Relaxed structures from a DFT study of an O vacancy holding one H in amorphous InGaZnO4 (cooled at 270 K/ps)

They can include metastable forms and reference structures, such as a clean host or a free molecule. Learned potentials proposed many of the starting structures, and made any amorphous part.

A periodic cell (24 Ga, 1 H, 24 In, 95 O and 24 Zn atoms, net moment 1 μB), relaxed in HSE06:
168
Lattice="12.8664 0 0 0 12.8664 0 0 0 12.8664" pbc="T T T"
Zn 2.379 5.526 0.009
O 0.53 6.115 0.022
O 3.92 6.65 0.15
O 11.132 11.637 0.129
In 6.943 0.3 0.226
O 6.727 6.754 0.398
Ga 3.507 8.503 0.549
O 9.711 6.6 0.625
Zn 9.546 10.627 0.602
O 1.69 8.68 0.78
Zn 9.064 2.954 0.924
O 11.645 4.274 0.884
Zn 10.723 0.479 1.062
Zn 8.134 7.975 1.128
O 8.05 11.715 1.121
O 5.294 3.983 1.333
In 0.02 10.178 1.251
Zn 4.077 12.478 1.301
Ga 0.263 3.323 1.44
O 2.09 4.125 1.402
O 2.421 0.823 1.521
O 5.173 1.208 1.456
O 12.616 1.476 1.52
In 3.6 2.618 1.473
O 7.904 1.551 1.65
Zn 5.381 5.984 1.73
Ga 10.629 5.545 1.811
O 11.007 9.795 2.182
Zn 6.38 2.465 2.276
O 9.265 4.384 2.346
O 4.084 8.664 2.253
Zn 8.079 12.669 2.834
O 10.253 0.078 2.905
O 8.3 8.481 3.011
O 0.457 11.488 2.983
In 0.924 0.723 3.118
In 4.798 10.431 3.149
Ga 2.262 4.696 3.219
O 3.942 5.787 3.164
O 11.211 6.681 3.168
O 6.727 6.222 3.31
Zn 11.356 11.427 3.306
O 0.575 3.586 3.35
Ga 7.993 4.887 3.546
O 1.483 6.337 3.642
O 6.245 11.807 3.571
O 3.478 3.23 3.655
In 10.249 8.602 3.729
O 6.758 3.505 3.781
In 3.256 7.656 3.867
Zn 5.048 4.506 4.131
Ga 6.965 7.905 4.164
Ga 12.666 6.623 4.327
O 5.439 8.85 4.461
O 3.172 10.19 4.496
O 8.168 0.686 4.611
Zn 1.608 11.184 4.629
O 2.234 0.445 4.74
In 10.243 1.132 4.733
O 12.394 1.221 4.681
O 10.702 10.518 4.827
Ga 12.569 3.323 4.992
O 12.811 8.328 5.043
Zn 3.585 1.853 5.089
O 10.688 3.141 5.073
Zn 7.178 2.307 5.219
O 8.537 5.094 5.282
O 5.475 1.345 5.568
O 12.434 5.23 5.566
In 6.475 12.336 5.567
O 10.226 8.24 5.835
O 5.66 4.788 5.928
O 7.432 7.545 5.896
O 3.093 7.737 5.889
Zn 9.453 11.295 6.141
In 4.232 9.481 6.237
Ga 11.642 9.518 6.181
O 0.414 11.466 6.169
O 1.002 2.789 6.263
Ga 9.595 3.994 6.31
O 7.664 10.801 6.278
In 0.802 0.69 6.368
Ga 7.122 5.813 6.474
Zn 1.333 8.018 6.498
O 9.93 0.376 6.741
O 8.274 2.785 6.767
O 3.662 2.72 6.898
O 4.956 11.438 6.964
Ga 8.959 7.796 7.068
Ga 4.632 4.411 7.401
Ga 12.262 5.558 7.39
O 10.799 10.719 7.456
O 0.069 9.229 7.55
O 7.073 0.34 7.655
In 5.389 1.599 7.698
Ga 2.007 3.366 7.747
O 8.521 6.077 7.685
O 5.534 8.922 7.74
Ga 8.629 1.268 7.784
O 10.742 4.161 7.758
O 2.72 10.013 7.795
O 2.982 4.952 7.891
O 0.779 6.774 7.908
Ga 1.028 10.841 7.851
O 1.976 12.59 8.016
O 5.842 5.938 8.139
O 11.005 6.813 8.054
In 6.862 10.474 8.142
Zn 11.172 12.545 8.117
O 12.377 1.241 8.168
O 0.37 4.278 8.422
O 8.554 9 8.445
Ga 3.729 11.788 8.353
Ga 11.937 2.989 8.681
O 5.614 3.42 8.682
Ga 5.313 7.556 8.848
O 4.484 0.477 9.091
Zn 9.893 10.242 9.114
In 12.297 7.982 9.183
O 2.043 2.431 9.397
In 9.754 5.666 9.369
In 2.083 6.065 9.352
O 9.2 1.602 9.487
Ga 6.516 4.85 9.498
O 3.615 7.444 9.495
Zn 1.222 0.65 9.604
O 8.206 4.321 9.779
In 2.643 9.216 9.813
O 0.869 10.731 9.775
O 10.562 11.971 9.909
O 3.935 10.903 10.004
O 7.068 10.541 10.183
O 11.065 9.233 10.28
O 11.453 3.158 10.436
O 6.265 7.723 10.369
O 1.116 7.784 10.486
Zn 7.905 8.749 10.582
O 11.452 6.195 10.706
In 10.748 1.102 10.811
Zn 8.235 2.665 10.796
O 8.845 6.938 10.814
O 12.672 0.373 10.979
O 1.976 4.885 11.014
In 4.53 0.809 11.084
Ga 2.26 3.079 11.086
O 5.604 5.246 11.064
In 12.081 11.045 11.158
O 2.487 0.376 11.294
Zn 5.468 10.486 11.271
Zn 2.343 11.305 11.381
O 6.503 1.69 11.503
In 12.418 4.623 11.681
H 2.584 9.635 11.675
Ga 5.465 7.114 11.9
In 10.453 7.837 11.887
O 3.843 2.689 12.008
O 0.841 2.854 12.334
In 5.838 3.601 12.259
Zn 8.233 5.764 12.273
Ga 0.708 7.813 12.325
O 4.892 8.945 12.312
O 7.957 3.871 12.449
O 5.149 12.147 12.419
O 8.828 9.098 12.527
O 9.885 1.595 12.599
O 12.14 8.91 12.572
In 0.926 0.682 12.745
O 0.925 11.423 12.733

A periodic cell (24 Ga, 1 H, 24 In, 95 O and 24 Zn atoms, charge -1), relaxed in r2SCAN:
168
Lattice="12.8664 0 0 0 12.8664 0 0 0 12.8664" pbc="T T T"
Zn 2.372 5.522 0.033
O 0.525 6.133 0.067
O 3.916 6.629 0.108
O 11.153 11.655 0.136
In 6.959 0.295 0.211
O 6.724 6.753 0.383
O 9.715 6.616 0.639
Ga 3.572 8.493 0.579
Zn 9.578 10.617 0.617
O 1.749 8.69 0.836
Zn 9.047 2.955 0.944
O 11.626 4.27 0.882
Zn 10.682 0.487 1.064
Zn 8.099 7.996 1.117
O 8.096 11.72 1.099
In 0.037 10.197 1.273
O 5.158 1.186 1.423
Ga 0.241 3.314 1.45
O 5.263 4.016 1.36
O 2.061 4.125 1.407
Zn 4.108 12.377 1.39
O 2.394 0.837 1.521
O 12.571 1.474 1.53
In 3.586 2.607 1.467
O 7.894 1.554 1.666
Ga 10.624 5.547 1.82
Zn 5.309 6.09 1.763
O 4.291 8.432 2.241
O 10.981 9.809 2.166
Zn 6.343 2.435 2.281
O 9.247 4.393 2.344
O 10.219 0.082 2.9
Zn 8.047 12.636 2.852
O 8.278 8.501 2.99
In 4.747 10.475 3.006
O 0.429 11.489 2.995
In 0.935 0.726 3.122
Ga 2.237 4.698 3.229
O 3.89 5.766 3.205
O 11.193 6.689 3.182
O 6.685 6.268 3.316
Zn 11.328 11.448 3.298
O 0.545 3.599 3.362
Ga 7.946 4.917 3.511
O 1.441 6.354 3.617
O 6.367 11.755 3.573
O 3.444 3.196 3.659
In 10.222 8.615 3.721
O 6.73 3.515 3.756
In 3.189 7.693 3.863
Zn 5.013 4.481 4.114
Ga 6.934 7.968 4.163
Ga 12.648 6.647 4.343
O 3.065 10.01 4.398
O 5.473 8.997 4.47
O 8.171 0.744 4.625
Zn 1.581 11.113 4.616
In 10.231 1.156 4.731
O 12.386 1.229 4.681
O 2.241 0.401 4.758
O 10.702 10.53 4.826
Ga 12.552 3.337 5.01
O 12.848 8.355 5.046
Zn 3.582 1.826 5.085
O 10.676 3.17 5.109
Zn 7.173 2.345 5.212
O 8.506 5.094 5.248
O 5.479 1.353 5.546
In 6.493 12.321 5.537
O 12.435 5.249 5.582
O 10.254 8.227 5.822
O 5.652 4.766 5.907
O 7.434 7.561 5.893
O 3.133 7.679 5.927
Zn 9.47 11.311 6.148
In 4.24 9.486 6.193
Ga 11.668 9.531 6.172
O 0.395 11.435 6.153
O 0.997 2.793 6.263
Ga 9.559 4.037 6.335
O 7.695 10.784 6.28
In 0.794 0.679 6.366
Ga 7.105 5.82 6.445
Zn 1.375 8.021 6.52
O 9.941 0.38 6.754
O 8.245 2.806 6.792
O 3.649 2.712 6.89
O 4.928 11.461 6.906
Ga 8.991 7.769 7.061
Ga 4.625 4.405 7.385
Ga 12.263 5.566 7.406
O 10.81 10.712 7.467
O 8.55 6.021 7.636
O 0.079 9.212 7.556
O 7.08 0.307 7.662
In 5.396 1.591 7.677
O 5.534 8.958 7.741
Ga 8.626 1.269 7.782
Ga 2.001 3.359 7.752
O 10.735 4.17 7.778
O 2.723 10.012 7.77
Ga 1.023 10.834 7.848
O 2.981 4.946 7.905
O 0.788 6.774 7.926
O 10.995 6.834 8.048
O 1.968 12.586 8.007
O 5.851 5.945 8.112
In 6.893 10.49 8.146
Zn 11.182 12.537 8.129
O 12.375 1.237 8.173
Ga 3.736 11.784 8.33
O 0.366 4.274 8.437
O 8.573 8.962 8.447
Ga 11.927 2.982 8.691
O 5.604 3.417 8.677
Ga 5.333 7.572 8.828
O 4.468 0.481 9.075
Zn 9.883 10.232 9.122
In 12.309 7.979 9.207
O 2.041 2.418 9.401
In 9.764 5.65 9.373
In 2.102 6.071 9.375
O 9.197 1.613 9.486
Ga 6.511 4.848 9.486
O 3.644 7.448 9.511
Zn 1.242 0.622 9.614
O 8.199 4.317 9.779
In 2.657 9.234 9.818
O 0.883 10.718 9.767
O 10.555 11.957 9.911
O 3.974 10.895 9.981
O 7.117 10.534 10.193
O 6.314 7.698 10.34
O 11.067 9.238 10.295
O 11.428 3.172 10.445
O 1.15 7.791 10.519
Zn 7.936 8.742 10.586
O 11.49 6.217 10.69
In 10.74 1.094 10.816
Zn 8.232 2.669 10.811
O 8.871 6.932 10.823
O 12.676 0.373 10.968
O 1.927 4.881 11.034
O 5.571 5.246 11.037
In 4.548 0.828 11.079
Ga 2.25 3.072 11.091
In 12.109 11.04 11.162
O 2.496 0.363 11.291
Zn 5.507 10.493 11.27
O 6.515 1.733 11.492
Zn 2.441 11.304 11.461
In 12.439 4.633 11.68
H 2.608 9.666 11.698
Ga 5.469 7.095 11.86
In 10.481 7.841 11.907
O 3.835 2.706 12.006
O 0.824 2.842 12.333
In 5.837 3.634 12.291
Zn 8.247 5.776 12.287
O 4.902 8.927 12.26
Ga 0.763 7.828 12.368
O 5.198 12.148 12.358
O 7.969 3.892 12.462
O 8.837 9.101 12.524
O 9.836 1.594 12.592
O 12.183 8.924 12.585
O 0.939 11.415 12.722
In 0.919 0.677 12.757

A periodic cell (24 Ga, 1 H, 24 In, 95 O and 24 Zn atoms, charge -1), relaxed in HSE06:
168
Lattice="12.8664 0 0 0 12.8664 0 0 0 12.8664" pbc="T T T"
Zn 2.379 5.511 0.013
O 0.542 6.13 0.029
O 3.922 6.625 0.123
O 11.136 11.635 0.13
In 6.92 0.304 0.23
O 6.724 6.759 0.387
O 9.717 6.609 0.632
Ga 3.556 8.485 0.591
Zn 9.543 10.63 0.585
O 1.737 8.7 0.796
Zn 9.034 2.954 0.932
O 11.649 4.289 0.891
Zn 10.69 0.473 1.067
Zn 8.121 7.98 1.126
O 8.078 11.741 1.09
O 5.268 4.001 1.346
In 0.023 10.192 1.252
O 5.147 1.193 1.44
Ga 0.254 3.318 1.449
O 2.075 4.122 1.407
Zn 4.089 12.383 1.415
O 2.385 0.853 1.518
O 12.589 1.481 1.524
In 3.587 2.605 1.466
O 7.881 1.555 1.656
Ga 10.622 5.548 1.821
Zn 5.323 6.06 1.758
O 11.012 9.788 2.186
Zn 6.346 2.453 2.279
O 9.246 4.399 2.347
O 4.242 8.459 2.257
O 10.238 0.069 2.909
Zn 8.033 12.625 2.859
O 8.301 8.482 3.005
In 4.735 10.483 3.031
O 0.441 11.488 2.978
In 0.928 0.717 3.111
Ga 2.254 4.697 3.224
O 3.907 5.764 3.209
O 11.2 6.682 3.183
O 6.703 6.257 3.314
Zn 11.342 11.425 3.303
O 0.563 3.598 3.358
Ga 7.96 4.911 3.532
O 1.462 6.346 3.631
O 6.373 11.73 3.618
O 3.459 3.202 3.654
In 10.24 8.606 3.731
O 6.743 3.513 3.77
In 3.22 7.679 3.88
Zn 5.026 4.484 4.128
Ga 6.935 7.959 4.154
Ga 12.66 6.629 4.337
O 3.088 10.035 4.44
O 5.464 8.969 4.464
O 8.188 0.734 4.626
Zn 1.598 11.137 4.607
O 2.233 0.414 4.743
In 10.242 1.143 4.724
O 12.395 1.221 4.675
O 10.709 10.515 4.834
Ga 12.57 3.324 4.999
Zn 3.587 1.828 5.081
O 10.693 3.151 5.082
O 12.827 8.326 5.062
Zn 7.176 2.321 5.216
O 8.527 5.095 5.268
O 5.479 1.34 5.563
O 12.44 5.234 5.576
In 6.497 12.32 5.562
O 10.233 8.237 5.837
O 5.661 4.78 5.92
O 7.424 7.555 5.883
O 3.133 7.69 5.924
In 4.245 9.483 6.201
Ga 11.658 9.515 6.184
Zn 9.478 11.309 6.153
O 0.415 11.448 6.159
O 1.004 2.779 6.26
Ga 9.588 4.007 6.309
O 7.699 10.809 6.327
In 0.802 0.676 6.358
Ga 7.119 5.819 6.457
Zn 1.369 8.018 6.514
O 9.942 0.386 6.75
O 8.268 2.803 6.778
O 3.66 2.719 6.888
O 4.943 11.443 6.938
Ga 8.948 7.805 7.055
Ga 4.632 4.408 7.39
Ga 12.271 5.56 7.398
O 10.822 10.719 7.467
O 0.078 9.216 7.559
O 7.076 0.346 7.66
In 5.39 1.596 7.686
Ga 2.008 3.358 7.745
O 8.529 6.078 7.664
O 5.533 8.935 7.738
Ga 8.63 1.277 7.779
O 10.737 4.164 7.761
O 2.721 10.006 7.781
Ga 1.031 10.836 7.846
O 2.986 4.941 7.905
O 0.792 6.771 7.919
O 1.976 12.589 8.003
O 5.844 5.941 8.125
O 11.018 6.812 8.062
Zn 11.174 12.551 8.132
O 12.381 1.242 8.167
In 6.872 10.467 8.159
Ga 3.734 11.789 8.338
O 0.37 4.269 8.416
O 8.57 8.987 8.453
Ga 11.933 2.988 8.681
O 5.617 3.42 8.669
Ga 5.32 7.561 8.836
O 4.474 0.486 9.081
Zn 9.906 10.235 9.118
In 12.309 7.978 9.197
O 2.039 2.425 9.394
In 9.755 5.671 9.363
In 2.1 6.071 9.36
O 9.2 1.612 9.487
Ga 6.511 4.85 9.49
O 3.627 7.452 9.497
Zn 1.229 0.636 9.604
O 8.203 4.331 9.774
In 2.654 9.23 9.813
O 0.87 10.746 9.764
O 10.558 11.974 9.917
O 3.952 10.903 9.984
O 7.085 10.524 10.192
O 11.081 9.237 10.293
O 11.451 3.169 10.435
O 6.289 7.695 10.351
O 1.134 7.792 10.496
Zn 7.916 8.737 10.588
O 11.465 6.201 10.706
In 10.742 1.115 10.819
Zn 8.215 2.673 10.793
O 8.868 6.937 10.819
O 12.667 0.389 10.978
O 1.951 4.882 11.01
O 5.589 5.24 11.049
In 4.534 0.825 11.081
Ga 2.251 3.075 11.082
In 12.095 11.06 11.156
O 2.484 0.379 11.287
Zn 5.478 10.501 11.28
Zn 2.378 11.313 11.412
O 6.502 1.731 11.5
In 12.429 4.633 11.685
H 2.572 9.652 11.666
Ga 5.463 7.102 11.879
In 10.475 7.837 11.899
O 3.834 2.702 11.999
O 0.83 2.859 12.33
In 5.831 3.623 12.282
Zn 8.238 5.777 12.28
Ga 0.751 7.829 12.343
O 4.874 8.927 12.269
O 5.187 12.166 12.357
O 7.957 3.889 12.451
O 8.838 9.091 12.524
O 9.879 1.607 12.604
O 12.166 8.902 12.588
O 0.911 11.429 12.717
In 0.923 0.69 12.75

A periodic cell (24 Ga, 24 In, 96 O and 24 Zn atoms), relaxed in r2SCAN:
168
Lattice="12.8664 0 0 0 12.8664 0 0 0 12.8664" pbc="T T T"
Zn 2.299 5.55 0.017
O 0.413 6.067 0.078
O 11.141 11.626 0.092
O 6.622 6.785 0.393
Ga 3.352 8.506 0.567
O 9.632 6.612 0.652
Zn 9.618 10.536 0.673
O 11.493 4.204 0.842
Zn 9.153 2.984 0.914
O 1.56 8.617 0.95
Zn 10.688 0.449 1
Zn 8.058 7.988 1.145
O 8.187 11.739 1.124
O 5.155 1.422 1.27
O 5.224 4.135 1.298
In 12.794 10.213 1.287
O 12.36 1.502 1.42
Ga 0.195 3.301 1.368
O 1.999 4.203 1.41
In 3.53 2.683 1.46
O 2.111 1.184 1.621
O 7.949 1.602 1.58
Zn 5.032 12.462 1.569
Ga 10.587 5.539 1.812
Zn 5.315 6.133 1.838
O 3.508 11.3 1.819
O 4.315 8.301 2.099
Zn 6.403 2.529 2.163
O 10.908 9.865 2.192
O 9.233 4.374 2.373
Zn 8.181 12.772 2.738
O 10.262 0.131 2.925
O 0.405 11.641 2.892
O 8.221 8.53 3.008
In 4.827 10.109 3.071
In 0.708 0.968 3.163
Ga 2.163 4.669 3.247
O 3.849 5.775 3.187
O 11.177 6.676 3.153
O 6.71 6.239 3.309
O 5.969 11.828 3.293
O 0.472 3.495 3.354
Zn 11.367 11.483 3.401
Ga 7.92 4.858 3.533
Zn 2.244 11.484 3.615
O 3.395 3.236 3.695
O 6.648 3.489 3.745
O 1.38 6.303 3.654
In 10.201 8.593 3.696
In 3.122 7.633 3.889
Zn 4.956 4.483 4.138
Ga 6.984 7.871 4.231
O 3.067 9.918 4.308
Ga 12.586 6.621 4.382
O 8.04 0.674 4.516
O 5.407 8.735 4.524
O 2.171 0.393 4.682
In 10.141 1.187 4.781
O 12.294 1.28 4.779
O 10.697 10.454 4.822
Zn 3.487 1.837 5.1
Ga 12.472 3.334 5.072
O 12.78 8.306 5.085
Zn 7.118 2.323 5.199
O 10.584 3.198 5.188
O 8.36 5.016 5.281
In 6.349 12.312 5.378
O 5.411 1.35 5.528
O 12.4 5.23 5.63
O 10.205 8.077 5.75
O 5.515 4.886 5.944
O 3.033 7.66 5.949
O 7.457 7.538 5.957
O 7.525 10.72 6.012
Zn 9.333 11.206 6.029
Ga 11.529 9.413 6.22
In 4.109 9.458 6.244
O 0.99 2.797 6.289
In 0.769 0.696 6.446
Ga 9.447 4.069 6.442
Ga 7.017 5.841 6.507
Zn 1.296 8.06 6.56
O 9.849 0.221 6.662
O 4.829 11.47 6.744
O 12.762 11.722 6.699
O 8.228 2.681 6.762
O 3.598 2.676 6.93
Ga 9.055 7.654 7.106
Ga 4.527 4.346 7.378
O 10.449 10.445 7.426
Ga 12.213 5.566 7.459
O 7.033 0.178 7.588
O 8.568 5.849 7.599
O -0.001 9.237 7.553
Ga 8.599 1.125 7.742
In 5.381 1.529 7.685
O 5.53 8.955 7.698
O 10.704 4.213 7.828
O 2.656 10.037 7.754
Ga 1.929 3.324 7.852
Ga 0.985 10.85 7.917
Zn 11.254 12.311 7.894
O 2.95 4.893 8.048
O 0.718 6.786 7.997
In 6.926 10.455 7.992
O 10.928 6.895 8.071
O 2.026 12.606 8.054
O 12.188 1.276 8.188
O 5.904 6.07 8.242
Ga 3.753 11.775 8.272
O 0.316 4.261 8.502
O 8.457 8.805 8.457
O 5.655 3.422 8.561
Ga 11.855 2.976 8.711
Ga 5.276 7.69 8.92
O 4.481 0.47 9.139
In 12.304 8.042 9.239
Zn 9.743 10.195 9.194
O 9.167 1.509 9.423
Ga 6.559 4.789 9.413
In 9.744 5.649 9.405
In 2.1 6.178 9.417
O 2.005 2.331 9.477
O 3.554 7.603 9.483
Zn 1.501 0.424 9.811
O 8.228 4.279 9.788
O 0.906 10.637 9.806
O 4.21 10.801 9.773
O 10.692 11.884 9.791
In 2.685 9.434 10.088
O 7.296 10.582 10.059
O 10.996 9.218 10.322
O 11.307 3.151 10.478
In 10.811 0.982 10.621
O 1.141 7.894 10.643
O 5.947 8.109 10.634
Zn 7.856 8.715 10.555
O 11.404 6.227 10.716
Zn 8.358 2.65 10.776
O 8.696 6.91 10.817
O 12.77 0.344 10.993
O 1.909 4.919 11.028
O 5.641 5.175 11
Ga 2.246 3.116 11.096
Zn 5.607 10.615 11.072
In 4.625 0.759 11.18
In 12.17 11.014 11.155
O 6.579 1.754 11.375
O 2.676 0.127 11.57
In 12.371 4.6 11.642
Ga 5.421 6.832 11.828
In 10.366 7.841 11.887
O 3.84 2.716 11.967
O 3.708 9.684 12.081
O 0.797 2.869 12.321
In 5.861 3.538 12.296
Zn 8.203 5.752 12.33
O 9.594 1.33 12.362
Ga 0.596 7.782 12.439
O 5.645 12.137 12.37
O 7.997 3.874 12.482
O 8.747 9.1 12.55
O 12.038 8.89 12.647
In 7.551 0.357 12.715
O 3.782 6.792 12.723
In 0.921 0.646 12.802
O 0.945 11.334 12.765
Zn 2.896 11.345 12.76

A periodic cell (24 Ga, 1 H, 24 In, 95 O and 24 Zn atoms, charge +1), relaxed in r2SCAN:
168
Lattice="12.8664 0 0 0 12.8664 0 0 0 12.8664" pbc="T T T"
In 6.946 0.301 0.148
Zn 2.32 5.621 0.063
O 0.415 6.105 0.132
O 11.246 11.573 0.157
O 6.642 6.803 0.363
Ga 3.337 8.815 0.403
O 1.227 11.418 0.392
O 9.696 6.64 0.644
Zn 9.537 10.637 0.628
Zn 9.191 2.958 0.86
O 11.591 4.178 0.901
H 2.084 11.247 0.869
Zn 10.925 0.512 0.985
O 1.546 8.665 0.977
Zn 8.058 8.029 1.097
O 5.215 1.27 1.226
O 3.72 11.06 1.246
O 8.043 11.734 1.17
O 5.262 4.122 1.293
In 12.711 10.164 1.326
In 3.607 2.742 1.426
O 2.026 4.177 1.389
O 12.686 1.39 1.538
O 7.91 1.631 1.535
Ga 0.251 3.252 1.476
O 2.476 0.973 1.767
Ga 10.641 5.545 1.815
Zn 5.197 6.342 1.778
O 4.247 8.338 1.998
Zn 4.159 12.772 2.135
Zn 6.375 2.537 2.172
O 10.775 9.84 2.153
O 9.222 4.412 2.278
Zn 8.305 0.012 2.687
O 10.312 0.247 2.844
O 8.178 8.489 2.977
In 4.616 10.16 2.993
O 3.812 5.822 3.145
O 0.249 11.409 3.103
In 0.897 0.621 3.242
Ga 2.178 4.696 3.231
O 11.186 6.728 3.155
O 6.605 6.244 3.308
Zn 11.153 11.478 3.326
O 0.548 3.56 3.386
Ga 7.912 4.904 3.446
O 5.387 11.995 3.48
O 3.479 3.293 3.64
O 1.326 6.334 3.565
O 6.693 3.508 3.735
In 10.123 8.591 3.692
In 2.982 7.657 3.782
Zn 5.023 4.597 4.083
Ga 6.9 7.894 4.186
O 2.862 9.804 4.221
Ga 12.599 6.747 4.383
O 8.115 0.61 4.503
O 5.4 8.878 4.49
Zn 1.094 10.437 4.591
In 10.205 1.268 4.739
O 2.214 0.507 4.846
O 12.344 1.229 4.759
O 10.544 10.491 4.814
Zn 3.516 1.908 5.04
Ga 12.555 3.335 5.047
O 0.106 8.543 4.956
Zn 7.169 2.267 5.138
O 10.662 3.274 5.083
O 8.463 5.163 5.149
In 6.201 12.294 5.433
O 5.42 1.408 5.456
O 12.481 5.309 5.609
O 10.506 8.045 5.696
O 7.568 10.763 5.809
O 5.574 4.97 5.917
O 3.01 7.606 5.887
O 7.532 7.641 5.932
Zn 9.298 11.484 6.019
In 4.032 9.419 6.169
Ga 11.564 9.653 6.203
O 0.269 11.319 6.214
In 0.779 0.604 6.418
O 0.911 2.776 6.39
Ga 9.514 4.129 6.352
Ga 7.115 5.885 6.444
Zn 1.319 8.018 6.622
O 4.612 11.429 6.627
O 9.897 0.407 6.685
O 8.27 2.786 6.665
O 3.622 2.762 6.87
Ga 9.498 7.346 7.027
Ga 4.573 4.415 7.334
Ga 12.338 5.464 7.448
In 7.305 9.515 7.387
O 10.492 10.706 7.438
O 7.04 0.36 7.475
O 8.711 5.678 7.479
In 5.362 1.594 7.591
O 12.763 9.173 7.581
Ga 8.582 1.29 7.744
O 5.408 8.906 7.696
Ga 2.009 3.312 7.843
O 10.825 4.09 7.76
O 2.632 9.871 7.844
Ga 0.975 10.723 7.916
O 0.753 6.767 8.015
O 3.011 4.904 8.086
O 11.015 6.714 8.077
O 1.914 12.462 8.075
Zn 11.083 12.489 8.082
O 12.337 1.133 8.231
O 6.053 6.115 8.214
Ga 3.71 11.674 8.238
O 8.832 8.48 8.281
O 5.633 3.448 8.559
O 0.42 4.23 8.556
Ga 11.973 2.901 8.663
Ga 5.244 7.631 8.941
O 4.491 0.392 8.969
Zn 9.64 10.257 9.163
In 12.275 7.98 9.265
O 9.248 1.532 9.437
Ga 6.591 4.79 9.393
In 9.803 5.507 9.437
O 2.105 2.278 9.474
In 2.088 6.122 9.457
O 7.621 10.322 9.52
O 3.572 7.517 9.604
O 8.243 4.192 9.714
Zn 1.434 0.391 9.799
O 0.825 10.537 9.828
O 4.163 10.783 9.868
O 10.608 11.959 9.928
O 10.905 9.197 10.249
In 2.645 9.344 10.178
Zn 6.051 10.986 10.236
O 11.466 3.133 10.438
O 1.099 7.81 10.638
O 5.993 8.115 10.592
Zn 7.889 8.626 10.592
O 11.424 6.184 10.731
In 10.895 1.055 10.766
Zn 8.321 2.581 10.791
O 8.737 6.842 10.799
In 4.59 0.951 10.94
O 5.656 5.22 10.956
O 12.833 0.204 11.116
Ga 2.231 3.111 11.094
O 1.838 4.896 11.088
In 12.05 10.939 11.111
O 6.54 1.788 11.409
O 2.77 0.055 11.466
In 12.431 4.588 11.706
Ga 5.41 6.876 11.808
O 5.608 12.076 11.788
In 10.389 7.831 11.868
O 3.851 2.754 11.952
Zn 3.765 11.219 12.115
In 5.901 3.623 12.272
O 0.873 2.752 12.358
O 8.027 3.877 12.424
Zn 8.237 5.757 12.37
O 9.936 1.541 12.538
Ga 0.634 7.805 12.462
O 12.084 8.971 12.53
O 8.756 9.128 12.485
O 3.8 6.85 12.735
In 1.187 0.618 12.82
